Relaxed structures from a DFT study of an adlayer of acac on Ni(111)

They can include metastable forms and reference structures, such as a clean host or a free molecule. Learned potentials proposed many of the starting structures, and made any amorphous part.

A slab (C25H35Ni100O10, net moment 63.1 μB), relaxed in rev-vdW-DF2 with the first 50 atoms held:
170
Lattice="12.3637 0 0 -6.1818 10.7072 0 0 0 27.5" pbc="T T F"
Ni 0 0 6
Ni 2.473 0 6
Ni 4.946 0 6
Ni 7.418 0 6
Ni 9.891 0 6
Ni -1.236 2.141 6
Ni 1.236 2.141 6
Ni 3.709 2.141 6
Ni 6.182 2.141 6
Ni 8.655 2.141 6
Ni -2.473 4.283 6
Ni 0 4.283 6
Ni 2.473 4.283 6
Ni 4.946 4.283 6
Ni 7.418 4.283 6
Ni -3.709 6.424 6
Ni -1.236 6.424 6
Ni 1.236 6.424 6
Ni 3.709 6.424 6
Ni 6.182 6.424 6
Ni -4.946 8.566 6
Ni -2.473 8.566 6
Ni 0 8.566 6
Ni 2.473 8.566 6
Ni 4.946 8.566 6
Ni 0 1.428 8.019
Ni 2.473 1.428 8.019
Ni 4.946 1.428 8.019
Ni 7.418 1.428 8.019
Ni 9.891 1.428 8.019
Ni -1.236 3.569 8.019
Ni 1.236 3.569 8.019
Ni 3.709 3.569 8.019
Ni 6.182 3.569 8.019
Ni 8.655 3.569 8.019
Ni -2.473 5.71 8.019
Ni 0 5.71 8.019
Ni 2.473 5.71 8.019
Ni 4.946 5.71 8.019
Ni 7.418 5.71 8.019
Ni -3.709 7.852 8.019
Ni -1.236 7.852 8.019
Ni 1.236 7.852 8.019
Ni 3.709 7.852 8.019
Ni 6.182 7.852 8.019
Ni -4.946 9.993 8.019
Ni -2.473 9.993 8.019
Ni 0 9.993 8.019
Ni 2.473 9.993 8.019
Ni 4.946 9.993 8.019
Ni 1.248 0.695 10.023
Ni 3.71 0.712 10.03
Ni 8.656 0.731 10.036
Ni 11.112 0.696 10.013
Ni -0.004 2.853 9.991
Ni 2.478 2.861 10.013
Ni 9.886 2.873 9.998
Ni -1.227 5.029 10.037
Ni 1.221 4.985 10.032
Ni 3.705 4.976 9.991
Ni 6.173 4.977 10.038
Ni 8.66 5 10.045
Ni 2.459 7.138 9.989
Ni 4.94 7.134 9.993
Ni -3.715 9.274 10.042
Ni 3.697 9.293 10.027
Ni 6.164 9.257 10.044
Ni 6.165 0.729 10.079
Ni 4.965 2.85 10.054
Ni 7.418 2.86 10.09
Ni -2.476 7.145 10.104
Ni -0.005 7.148 10.096
Ni 7.429 7.157 10.053
Ni -1.221 9.272 10.071
Ni 1.229 9.276 10.053
Ni 3.749 6.377 11.937
Ni 6.162 6.442 11.942
Ni 2.436 0.044 12.05
Ni 7.413 0.029 11.978
Ni 12.349 0.011 11.967
Ni 1.238 2.128 11.954
Ni 3.703 2.146 12.001
Ni 11.139 2.094 11.97
Ni -2.429 4.346 11.994
Ni 0.008 4.26 12.045
Ni 1.244 6.4 12.002
Ni -2.495 8.573 12.047
Ni 2.458 8.592 11.999
Ni 4.905 8.573 12.041
Ni 4.959 0.026 12.069
Ni 9.882 0.018 12.111
Ni 8.717 2.18 12.082
Ni 2.42 4.244 12.066
Ni 4.938 4.269 12.064
Ni 7.417 4.294 12.06
Ni 8.63 6.445 12.101
Ni 7.379 8.588 12.127
Ni 6.211 2.15 12.197
Ni -1.224 6.505 12.178
Ni 0.046 8.58 12.198
O -1.108 3.95 13.597
C 2.679 5.921 13.633
O 3.556 8.198 13.589
O -2.643 10.041 13.587
O 7.852 5.31 13.703
C -1.384 2.639 13.826
O 4.124 3.984 13.831
C 9.513 2.397 13.946
H 1.654 6.282 13.905
C 3.752 6.898 13.856
C 2.919 4.513 14.006
O 6.839 9.131 13.959
O 9.523 0.043 14.091
O 6.471 2.536 14.125
O -1.545 6.521 14.125
O 0.591 8.688 14.111
H 0.606 1.989 14.355
H 9.002 3.268 14.373
C 9.191 1.147 14.601
H 5.708 7.224 14.594
H 11.684 0.828 14.713
C -0.426 1.89 14.715
C 4.814 6.655 14.874
C -2.772 10.06 14.891
H 1.055 4.18 15.03
C 7.644 5.292 14.984
H 5.054 5.597 14.978
C 2.117 3.936 15.137
C -5.254 9.601 15.114
H -0.701 10.575 15.149
H 2.255 2.849 15.194
C 6.258 3.145 15.214
C -0.931 6.255 15.209
H -3.498 7.045 15.201
C 0.854 8.058 15.189
H 2.634 9.216 15.511
H 4.484 2.019 15.619
H 5.01 9.577 15.6
C -3.988 10.02 15.569
C 6.951 4.299 15.676
H -2.334 4.664 15.688
C 8.078 6.514 15.746
C 0.214 6.909 15.687
C -1.513 10.079 15.695
H -0.482 2.271 15.755
H 4.455 7.042 15.847
H 7.219 7.187 15.851
H -1.213 9.034 15.877
H 7.607 0.662 15.962
C 8.587 1.159 15.978
H 2.481 4.383 16.084
C -1.49 5.19 16.14
C 1.914 8.639 16.098
C 5.975 9.606 16.122
C 5.252 2.56 16.181
H 8.473 2.181 16.356
H -0.702 4.461 16.38
H 0.599 6.541 16.641
H -3.926 10.217 16.642
H 9.238 0.583 16.653
H 6.774 4.539 16.728
H 2.425 7.844 16.661
H -1.678 10.551 16.672
H 4.779 3.343 16.79
H 8.413 6.257 16.759
H 6.042 8.713 16.767
H 1.431 9.299 16.837
H 6.031 10.485 16.78
H 5.754 1.857 16.867
H -1.805 5.644 17.093

A slab (C30H42Ni100O12, net moment 64 μB), relaxed in rev-vdW-DF2 with the first 50 atoms held:
184
Lattice="12.3637 0 0 -6.1818 10.7072 0 0 0 27.5" pbc="T T F"
Ni 0 0 6
Ni 2.473 0 6
Ni 4.946 0 6
Ni 7.418 0 6
Ni 9.891 0 6
Ni -1.236 2.141 6
Ni 1.236 2.141 6
Ni 3.709 2.141 6
Ni 6.182 2.141 6
Ni 8.655 2.141 6
Ni -2.473 4.283 6
Ni 0 4.283 6
Ni 2.473 4.283 6
Ni 4.946 4.283 6
Ni 7.418 4.283 6
Ni -3.709 6.424 6
Ni -1.236 6.424 6
Ni 1.236 6.424 6
Ni 3.709 6.424 6
Ni 6.182 6.424 6
Ni -4.946 8.566 6
Ni -2.473 8.566 6
Ni 0 8.566 6
Ni 2.473 8.566 6
Ni 4.946 8.566 6
Ni 0 1.428 8.019
Ni 2.473 1.428 8.019
Ni 4.946 1.428 8.019
Ni 7.418 1.428 8.019
Ni 9.891 1.428 8.019
Ni -1.236 3.569 8.019
Ni 1.236 3.569 8.019
Ni 3.709 3.569 8.019
Ni 6.182 3.569 8.019
Ni 8.655 3.569 8.019
Ni -2.473 5.71 8.019
Ni 0 5.71 8.019
Ni 2.473 5.71 8.019
Ni 4.946 5.71 8.019
Ni 7.418 5.71 8.019
Ni -3.709 7.852 8.019
Ni -1.236 7.852 8.019
Ni 1.236 7.852 8.019
Ni 3.709 7.852 8.019
Ni 6.182 7.852 8.019
Ni -4.946 9.993 8.019
Ni -2.473 9.993 8.019
Ni 0 9.993 8.019
Ni 2.473 9.993 8.019
Ni 4.946 9.993 8.019
Ni 1.264 0.714 10.035
Ni 3.707 0.721 10.025
Ni 8.667 0.7 10.049
Ni 11.109 0.705 10.036
Ni 0.024 2.847 10.039
Ni 7.387 2.835 10.019
Ni 2.479 2.881 10.032
Ni 9.886 2.862 10.01
Ni -1.223 4.974 10.019
Ni 1.233 4.994 10.038
Ni 6.169 5.014 10.014
Ni 8.669 4.99 10.043
Ni -2.495 7.12 10.04
Ni -0.002 7.135 9.984
Ni 4.925 7.147 10.049
Ni 7.422 7.127 10.025
Ni -1.261 9.282 10.024
Ni 1.238 9.287 9.997
Ni 6.183 9.275 10.003
Ni 6.169 0.713 10.08
Ni 4.946 2.849 10.075
Ni 3.697 5.022 10.072
Ni 2.491 7.16 10.066
Ni -3.713 9.266 10.056
Ni 3.726 9.313 10.111
Ni 0.017 0.011 11.944
Ni -1.233 2.14 11.947
Ni 7.396 4.251 11.94
Ni -1.212 6.411 11.939
Ni -0.019 8.545 11.943
Ni 7.357 0.003 12.007
Ni 3.705 2.206 12.021
Ni 8.633 2.158 11.952
Ni 4.954 4.302 12.011
Ni 6.17 6.399 12.002
Ni 1.21 6.463 11.972
Ni -4.934 8.572 12.007
Ni 2.432 8.553 12.035
Ni 1.231 2.152 12.056
Ni 0.003 4.283 12.123
Ni 9.896 4.264 12.07
Ni 2.459 4.376 12.089
Ni 8.621 6.378 12.105
Ni -2.462 8.476 12.077
Ni 4.947 8.615 12.054
Ni -3.692 10.633 12.108
Ni -1.277 10.667 12.064
Ni 6.168 2.134 12.212
Ni 3.697 6.475 12.208
Ni 9.977 0.108 12.45
O 6.187 7.934 13.503
O 2.314 9.951 13.503
O 2.543 1.902 13.6
O -2.019 4.299 13.931
C -2.407 10.611 13.887
C 2.518 0.619 13.986
H 8.55 2.361 14.033
C 0.215 3.504 13.981
H 5.944 5.367 14.008
O 8.339 6.14 14.026
O -2.364 8.269 14.038
H 4.589 0.629 14.144
H 4.647 4.106 14.095
O 2.393 4.391 14.056
C -0.743 4.595 14.065
O 3.611 6.676 14.144
O 10.542 0.994 14.196
O 5.963 1.934 14.164
H -0.254 2.542 14.22
H 7.809 3.947 14.289
H 0.442 8.594 14.549
H -1.094 6.666 14.559
H 0.487 0.67 14.664
C 1.484 3.791 14.661
C 5.164 4.918 14.654
H 0.642 6.19 14.657
C -2.343 9.351 14.658
C 8.003 2.976 14.775
C -0.396 5.86 14.817
C 6.191 8.031 14.823
H 5.171 9.839 14.827
C 1.964 10.066 14.77
H -0.094 10.264 14.945
C 1.457 0.258 14.971
C 6.716 2.33 15.136
C 4.166 5.95 15.058
H -4.814 9.879 15.065
C 8.093 6.456 15.222
C 0.659 9.488 15.153
H 4.156 8.47 15.27
C 10.014 0.882 15.362
C 5.154 8.911 15.402
H 5.65 4.449 15.516
H 8.653 3.155 15.634
C 7.099 7.378 15.629
C 8.895 0.094 15.673
H -2.763 5.093 15.926
H -0.505 5.662 15.902
H 1.741 0.671 15.956
C 1.63 3.531 16.125
H -1.514 2.691 16.153
H 0.64 9.232 16.216
C -2.291 9.303 16.155
H 2.482 2.848 16.295
C 8.853 5.772 16.341
O 4.093 1.64 16.383
C 3.937 6.064 16.437
C 10.674 1.655 16.475
C 6.373 2.28 16.495
O 2.174 7.65 16.549
H -1.609 8.503 16.474
H -3.299 9.041 16.518
H 5.324 9.11 16.469
H 0.717 3.115 16.564
H 1.887 4.482 16.618
H -2.014 10.272 16.582
H 8.537 0.101 16.701
H 11.654 1.205 16.703
H 6.967 7.517 16.704
C 5.089 2.015 17.046
H 8.149 5.213 16.98
H -3.024 6.524 16.98
H 4.544 5.407 17.062
C 2.977 6.874 17.108
H 7.147 2.618 17.186
H 10.068 1.65 17.389
C 4.901 2.245 18.539
C 2.916 6.76 18.63
H 4.155 3.044 18.683
H 1.903 6.448 18.927
H 4.487 1.335 18.997
H 3.648 6.055 19.048
H 5.827 2.524 19.06
H 3.084 7.756 19.069

A slab (C30H42Ni100O12, net moment 64.1 μB), relaxed in rev-vdW-DF2 with the first 50 atoms held:
184
Lattice="12.3637 0 0 -6.1818 10.7072 0 0 0 27.5" pbc="T T F"
Ni 0 0 6
Ni 2.473 0 6
Ni 4.946 0 6
Ni 7.418 0 6
Ni 9.891 0 6
Ni -1.236 2.141 6
Ni 1.236 2.141 6
Ni 3.709 2.141 6
Ni 6.182 2.141 6
Ni 8.655 2.141 6
Ni -2.473 4.283 6
Ni 0 4.283 6
Ni 2.473 4.283 6
Ni 4.946 4.283 6
Ni 7.418 4.283 6
Ni -3.709 6.424 6
Ni -1.236 6.424 6
Ni 1.236 6.424 6
Ni 3.709 6.424 6
Ni 6.182 6.424 6
Ni -4.946 8.566 6
Ni -2.473 8.566 6
Ni 0 8.566 6
Ni 2.473 8.566 6
Ni 4.946 8.566 6
Ni 0 1.428 8.019
Ni 2.473 1.428 8.019
Ni 4.946 1.428 8.019
Ni 7.418 1.428 8.019
Ni 9.891 1.428 8.019
Ni -1.236 3.569 8.019
Ni 1.236 3.569 8.019
Ni 3.709 3.569 8.019
Ni 6.182 3.569 8.019
Ni 8.655 3.569 8.019
Ni -2.473 5.71 8.019
Ni 0 5.71 8.019
Ni 2.473 5.71 8.019
Ni 4.946 5.71 8.019
Ni 7.418 5.71 8.019
Ni -3.709 7.852 8.019
Ni -1.236 7.852 8.019
Ni 1.236 7.852 8.019
Ni 3.709 7.852 8.019
Ni 6.182 7.852 8.019
Ni -4.946 9.993 8.019
Ni -2.473 9.993 8.019
Ni 0 9.993 8.019
Ni 2.473 9.993 8.019
Ni 4.946 9.993 8.019
Ni 1.262 0.708 10.025
Ni 3.709 0.719 10.026
Ni 11.107 0.71 10.043
Ni 0.032 2.849 10.036
Ni 7.39 2.833 10.017
Ni 2.487 2.88 10.03
Ni 9.892 2.866 10.014
Ni -1.218 4.977 10.01
Ni 1.245 4.998 10.031
Ni 6.167 5.015 10.013
Ni 8.662 4.99 10.02
Ni -2.493 7.121 10.048
Ni -0.022 7.126 10.01
Ni 7.414 7.13 10.015
Ni 4.919 7.151 10.05
Ni -1.266 9.281 10.027
Ni 1.233 9.284 9.999
Ni 6.176 9.278 10.004
Ni 6.168 0.711 10.084
Ni 8.667 0.702 10.051
Ni 4.951 2.848 10.078
Ni 3.7 5.023 10.076
Ni 2.486 7.164 10.067
Ni -3.717 9.262 10.054
Ni 3.722 9.316 10.111
Ni 0.013 0.014 11.947
Ni 7.403 4.248 11.93
Ni -0.026 8.548 11.939
Ni 7.365 0.004 12.008
Ni 1.253 2.125 12.037
Ni -1.209 2.158 11.957
Ni 3.721 2.198 12.025
Ni 8.659 2.167 11.954
Ni -2.454 4.26 12.038
Ni 4.962 4.299 12.019
Ni -1.244 6.384 12.007
Ni 6.152 6.405 11.999
Ni 1.225 6.469 11.969
Ni -4.951 8.574 12.006
Ni 2.433 8.57 12.04
Ni 0.071 4.263 12.09
Ni 2.482 4.364 12.096
Ni 8.579 6.394 12.056
Ni -2.474 8.479 12.087
Ni 4.933 8.625 12.062
Ni -3.693 10.626 12.095
Ni -1.277 10.665 12.08
Ni 6.19 2.135 12.214
Ni 3.689 6.476 12.213
Ni 9.996 0.135 12.509
O 6.151 7.938 13.519
O 2.307 9.994 13.529
O 2.526 1.878 13.581
O -1.774 5.226 13.632
C -2.382 10.611 13.902
C 2.52 0.594 13.968
H 8.662 2.379 14.005
C 0.086 3.749 14.044
C -0.482 5.078 13.954
H 5.907 5.344 14.01
O 8.197 6.099 13.966
H 4.613 4.072 14.067
O 2.365 4.307 14.072
O -2.419 8.261 14.064
H 4.6 0.626 14.197
O 6.067 1.966 14.168
O 3.571 6.64 14.156
O 10.577 1.006 14.277
H -0.605 2.947 14.329
H 7.935 3.981 14.254
H 0.133 9.136 14.305
H -0.487 7.129 14.539
H 0.492 0.68 14.639
C 5.126 4.878 14.641
H 1.161 6.425 14.577
C 8.126 3.011 14.744
C 1.408 3.79 14.683
C -2.359 9.348 14.674
C 0.093 6.228 14.751
C 6.159 8.01 14.838
C 1.934 10.137 14.785
C 1.448 0.23 14.941
H 5.146 9.816 14.885
H -4.847 9.851 15.012
C 6.833 2.377 15.122
C 4.125 5.901 15.061
C 8.074 6.452 15.174
C 0.609 9.61 15.177
H 4.124 8.443 15.305
C 10.038 0.862 15.435
C 5.126 8.877 15.44
H 5.613 4.394 15.494
H -0.007 10.449 15.532
H 8.788 3.188 15.598
C 7.089 7.357 15.626
C 8.888 0.113 15.711
H -2.581 5.284 15.771
H -0.014 6.001 15.831
H 1.737 0.612 15.938
H 0.733 8.882 15.991
C 1.59 3.42 16.119
C 8.95 5.82 16.235
C -2.328 9.318 16.173
H -1.46 2.615 16.341
H 2.523 2.849 16.253
O 4.223 1.665 16.379
C 3.889 5.987 16.442
C 6.496 2.34 16.483
H 0.733 2.868 16.516
H -1.595 8.573 16.514
H -3.32 8.982 16.519
H 5.299 9.051 16.511
C 10.713 1.56 16.589
O 2.291 7.735 16.619
H -2.122 10.308 16.595
H 8.513 0.112 16.734
H 1.705 4.36 16.687
H 6.995 7.503 16.704
H 11.689 1.086 16.781
H 8.349 5.121 16.841
H -3.027 6.589 16.921
C 5.217 2.048 17.039
H 4.456 5.279 17.049
C 2.992 6.842 17.143
H 7.27 2.683 17.172
H 10.113 1.506 17.505
C 5.039 2.249 18.538
H 4.236 2.984 18.705
C 2.881 6.644 18.652
H 1.839 6.389 18.903
H 4.705 1.302 18.991
H 5.951 2.59 19.048
H 3.546 5.862 19.042
H 3.106 7.596 19.157

A slab (C30H42Ni100O12, net moment 64 μB), relaxed in rev-vdW-DF2 with the first 50 atoms held:
184
Lattice="12.3637 0 0 -6.1818 10.7072 0 0 0 27.5" pbc="T T F"
Ni 0 0 6
Ni 2.473 0 6
Ni 4.946 0 6
Ni 7.418 0 6
Ni 9.891 0 6
Ni -1.236 2.141 6
Ni 1.236 2.141 6
Ni 3.709 2.141 6
Ni 6.182 2.141 6
Ni 8.655 2.141 6
Ni -2.473 4.283 6
Ni 0 4.283 6
Ni 2.473 4.283 6
Ni 4.946 4.283 6
Ni 7.418 4.283 6
Ni -3.709 6.424 6
Ni -1.236 6.424 6
Ni 1.236 6.424 6
Ni 3.709 6.424 6
Ni 6.182 6.424 6
Ni -4.946 8.566 6
Ni -2.473 8.566 6
Ni 0 8.566 6
Ni 2.473 8.566 6
Ni 4.946 8.566 6
Ni 0 1.428 8.019
Ni 2.473 1.428 8.019
Ni 4.946 1.428 8.019
Ni 7.418 1.428 8.019
Ni 9.891 1.428 8.019
Ni -1.236 3.569 8.019
Ni 1.236 3.569 8.019
Ni 3.709 3.569 8.019
Ni 6.182 3.569 8.019
Ni 8.655 3.569 8.019
Ni -2.473 5.71 8.019
Ni 0 5.71 8.019
Ni 2.473 5.71 8.019
Ni 4.946 5.71 8.019
Ni 7.418 5.71 8.019
Ni -3.709 7.852 8.019
Ni -1.236 7.852 8.019
Ni 1.236 7.852 8.019
Ni 3.709 7.852 8.019
Ni 6.182 7.852 8.019
Ni -4.946 9.993 8.019
Ni -2.473 9.993 8.019
Ni 0 9.993 8.019
Ni 2.473 9.993 8.019
Ni 4.946 9.993 8.019
Ni 1.265 0.715 10.032
Ni 3.71 0.72 10.026
Ni 8.667 0.7 10.047
Ni 11.11 0.705 10.034
Ni 0.026 2.845 10.037
Ni 7.386 2.835 10.019
Ni 2.481 2.88 10.033
Ni 9.887 2.862 10.008
Ni -1.223 4.976 10.017
Ni 1.234 4.993 10.036
Ni 6.169 5.015 10.012
Ni 8.668 4.991 10.042
Ni -2.496 7.122 10.042
Ni -0.003 7.135 9.984
Ni 7.42 7.127 10.026
Ni -1.263 9.283 10.028
Ni 1.236 9.288 9.996
Ni 6.182 9.274 10.003
Ni 6.166 0.714 10.083
Ni 4.947 2.85 10.074
Ni 3.696 5.024 10.075
Ni 4.921 7.145 10.053
Ni 2.49 7.159 10.067
Ni -3.714 9.265 10.056
Ni 3.725 9.312 10.109
Ni 0.023 0.01 11.942
Ni -1.23 2.142 11.943
Ni 8.632 2.159 11.95
Ni 7.394 4.252 11.939
Ni -1.216 6.412 11.941
Ni -0.022 8.546 11.942
Ni 7.359 0.01 12.005
Ni 3.714 2.202 12.019
Ni 4.953 4.305 12.01
Ni 6.163 6.401 12.001
Ni 1.208 6.459 11.97
Ni 2.427 8.547 12.028
Ni -4.935 8.575 12.01
Ni 1.235 2.15 12.062
Ni 0.003 4.279 12.112
Ni 9.893 4.264 12.061
Ni 2.461 4.371 12.09
Ni 8.617 6.378 12.104
Ni -2.47 8.479 12.086
Ni 4.945 8.609 12.056
Ni -3.693 10.64 12.098
Ni -1.278 10.659 12.087
Ni 6.169 2.134 12.221
Ni 3.684 6.475 12.244
Ni 9.985 0.111 12.42
O 6.184 7.951 13.514
O 2.358 9.922 13.473
O 2.576 1.878 13.595
O -2.025 4.26 13.917
C -2.315 10.622 13.922
C 2.579 0.595 13.983
H 8.543 2.377 14.028
C 0.218 3.489 13.967
C -0.751 4.572 14.04
H 5.926 5.435 13.976
O 8.341 6.141 14.025
H 4.682 4.129 14.128
O 2.405 4.362 14.055
O -2.397 8.28 14.051
H 4.654 0.646 14.239
O 10.551 0.991 14.178
O 5.964 1.949 14.174
H -0.246 2.524 14.208
O 3.547 6.655 14.205
H 7.803 3.962 14.287
H 0.143 9.114 14.309
H -1.103 6.657 14.465
H 0.629 6.171 14.599
H 0.551 0.643 14.666
C 1.485 3.777 14.655
C 5.191 4.965 14.658
C -2.287 9.356 14.675
C 1.997 10.027 14.739
C 8.002 2.992 14.774
C -0.412 5.855 14.756
C 6.197 8.04 14.834
H 5.211 9.871 14.914
C 1.521 0.232 14.973
C 6.719 2.347 15.144
C 4.156 5.946 15.099
H -4.749 9.853 15.075
C 8.107 6.467 15.22
H 4.162 8.486 15.216
C 0.842 9.219 15.158
C 9.999 0.903 15.333
C 5.155 8.908 15.426
H 5.729 4.519 15.501
H 1.198 8.213 15.457
C 8.869 0.123 15.632
H 8.659 3.175 15.627
C 7.117 7.393 15.632
H -0.529 5.7 15.847
H -2.749 5.102 15.919
H 1.811 0.654 15.953
H 0.353 9.671 16.028
H -1.491 2.695 16.129
C 1.602 3.534 16.123
C -2.198 9.295 16.17
C 8.871 5.785 16.336
O 4.101 1.655 16.431
H 2.587 3.106 16.361
C 10.653 1.668 16.454
C 6.383 2.304 16.504
H 0.807 2.875 16.489
C 3.976 6.035 16.489
H -1.559 8.454 16.472
H 5.279 9.034 16.509
H 1.509 4.512 16.626
H -3.211 9.095 16.557
H -1.859 10.245 16.593
H 8.487 0.152 16.651
H 11.61 1.186 16.713
H 6.995 7.535 16.707
O 1.819 7.006 16.805
H 8.169 5.229 16.98
H -2.999 6.537 16.971
C 5.104 2.04 17.074
H 4.738 5.514 17.072
H 7.162 2.652 17.186
C 2.912 6.591 17.254
H 10.024 1.691 17.354
C 4.936 2.299 18.566
H 4.258 3.158 18.699
C 3.089 6.595 18.77
H 4.449 1.43 19.033
H 5.881 2.512 19.083
H 4.078 6.247 19.097
H 2.923 7.618 19.141
H 2.313 5.961 19.227

A slab (C30H42Ni100O12, net moment 64.2 μB), relaxed in rev-vdW-DF2 with the first 50 atoms held:
184
Lattice="12.3637 0 0 -6.1818 10.7072 0 0 0 27.5" pbc="T T F"
Ni 0 0 6
Ni 2.473 0 6
Ni 4.946 0 6
Ni 7.418 0 6
Ni 9.891 0 6
Ni -1.236 2.141 6
Ni 1.236 2.141 6
Ni 3.709 2.141 6
Ni 6.182 2.141 6
Ni 8.655 2.141 6
Ni -2.473 4.283 6
Ni 0 4.283 6
Ni 2.473 4.283 6
Ni 4.946 4.283 6
Ni 7.418 4.283 6
Ni -3.709 6.424 6
Ni -1.236 6.424 6
Ni 1.236 6.424 6
Ni 3.709 6.424 6
Ni 6.182 6.424 6
Ni -4.946 8.566 6
Ni -2.473 8.566 6
Ni 0 8.566 6
Ni 2.473 8.566 6
Ni 4.946 8.566 6
Ni 0 1.428 8.019
Ni 2.473 1.428 8.019
Ni 4.946 1.428 8.019
Ni 7.418 1.428 8.019
Ni 9.891 1.428 8.019
Ni -1.236 3.569 8.019
Ni 1.236 3.569 8.019
Ni 3.709 3.569 8.019
Ni 6.182 3.569 8.019
Ni 8.655 3.569 8.019
Ni -2.473 5.71 8.019
Ni 0 5.71 8.019
Ni 2.473 5.71 8.019
Ni 4.946 5.71 8.019
Ni 7.418 5.71 8.019
Ni -3.709 7.852 8.019
Ni -1.236 7.852 8.019
Ni 1.236 7.852 8.019
Ni 3.709 7.852 8.019
Ni 6.182 7.852 8.019
Ni -4.946 9.993 8.019
Ni -2.473 9.993 8.019
Ni 0 9.993 8.019
Ni 2.473 9.993 8.019
Ni 4.946 9.993 8.019
Ni 1.265 0.714 10.046
Ni 3.717 0.731 10.035
Ni 8.647 0.704 10.028
Ni 11.107 0.702 10.042
Ni 0.017 2.84 10.048
Ni 7.389 2.838 10.024
Ni 2.476 2.871 10.04
Ni 9.887 2.855 10.012
Ni -1.228 4.977 10.011
Ni 1.225 4.992 10.035
Ni 6.169 5.007 10.026
Ni 8.665 4.989 10.04
Ni -2.494 7.124 10.039
Ni -0.003 7.138 9.99
Ni 2.486 7.141 10.042
Ni 4.939 7.139 10.019
Ni 7.423 7.125 10.022
Ni -3.702 9.277 10.048
Ni -1.254 9.288 10.027
Ni 1.236 9.29 10.017
Ni 6.191 9.28 9.995
Ni 6.178 0.714 10.114
Ni 4.955 2.868 10.125
Ni 3.7 4.998 10.05
Ni 3.719 9.282 10.061
Ni -1.214 6.415 11.938
Ni -0.004 0.014 11.964
Ni 11.11 2.104 11.987
Ni 3.702 2.217 12.045
Ni 8.635 2.15 11.96
Ni 7.392 4.248 11.952
Ni 9.884 4.255 12.034
Ni 6.208 6.4 11.998
Ni 1.202 6.47 11.986
Ni -4.909 8.595 11.979
Ni -0.001 8.559 11.957
Ni 2.453 8.552 12.021
Ni 4.935 8.613 12.015
Ni 9.898 0.024 12.123
Ni 1.211 2.152 12.085
Ni -0.02 4.28 12.106
Ni 4.938 4.331 12.108
Ni 2.426 4.367 12.067
Ni 8.637 6.38 12.103
Ni 3.659 6.485 12.066
Ni -2.45 8.488 12.069
Ni -3.693 10.654 12.122
Ni -1.27 10.675 12.077
Ni 1.215 10.688 12.088
Ni 6.172 2.15 12.245
O 6.231 7.937 13.397
O 2.561 1.913 13.629
O 4.533 5.758 13.66
O 2.405 10.49 13.696
C 0.204 3.474 13.95
O -2.064 4.152 13.877
C -2.372 10.631 13.894
C 2.542 0.629 14.01
O 2.359 4.432 14.034
C -0.813 4.515 14.035
O 8.345 6.119 14.024
O -2.354 8.285 14.025
H 8.742 2.137 14.118
H 4.601 0.661 14.174
O 6.042 1.95 14.19
H -0.249 2.515 14.249
H 8.018 3.753 14.247
O 2.177 7.432 14.512
C 1.463 3.801 14.63
H 0.419 6.207 14.614
H -1.344 6.522 14.6
C 6.186 8.052 14.713
H 0.585 8.871 14.706
C -2.307 9.363 14.651
H 5.249 9.929 14.739
H 0.55 0.724 14.829
C 8.172 2.807 14.793
C -0.568 5.777 14.816
H 4.149 8.575 14.806
H -0.006 10.555 14.774
H 6.338 4.568 14.886
C 1.525 0.269 15.041
O 10.805 1.242 14.982
C 4.518 5.633 14.958
C 2.072 10.374 14.957
H -4.774 9.889 15.109
C 6.859 2.224 15.156
C 8.053 6.46 15.204
C 5.112 8.937 15.19
C 0.701 9.842 15.209
H 4.894 3.632 15.349
C 5.42 4.592 15.481
C 2.544 7.03 15.647
C 7.063 7.41 15.562
H 8.809 3.011 15.658
H -0.627 5.527 15.894
C 3.704 6.269 15.886
C 9.032 0.074 16.037
H 1.887 0.638 16.018
C 10.21 0.871 16.02
H -2.884 5.043 15.963
C 1.616 3.505 16.09
C -2.249 9.293 16.148
H 2.545 2.938 16.266
H 5.076 9.011 16.284
H 0.494 9.757 16.28
C 8.757 5.764 16.351
O 4.226 1.648 16.467
C 6.562 2.063 16.517
H 0.753 2.948 16.477
H 5.647 4.726 16.544
H -1.524 8.525 16.451
H -3.239 8.962 16.503
H 1.709 4.459 16.632
H 0.652 7.444 16.645
H 6.896 7.57 16.629
H -2.026 10.267 16.593
H 3.915 6.008 16.924
C 1.716 7.354 16.89
H 8.021 5.244 16.986
H -3.093 6.504 16.986
H 2.406 10.598 17.015
C 5.299 1.8 17.105
H 7.392 2.253 17.199
H 2.055 8.317 17.303
C 10.766 1.327 17.361
H 10.791 2.429 17.383
H -0.557 0.979 17.457
H 1.849 6.593 17.672
H 10.186 0.964 18.22
C 5.231 1.734 18.625
H 4.818 0.757 18.925
H 4.527 2.5 18.988
H 6.204 1.877 19.114
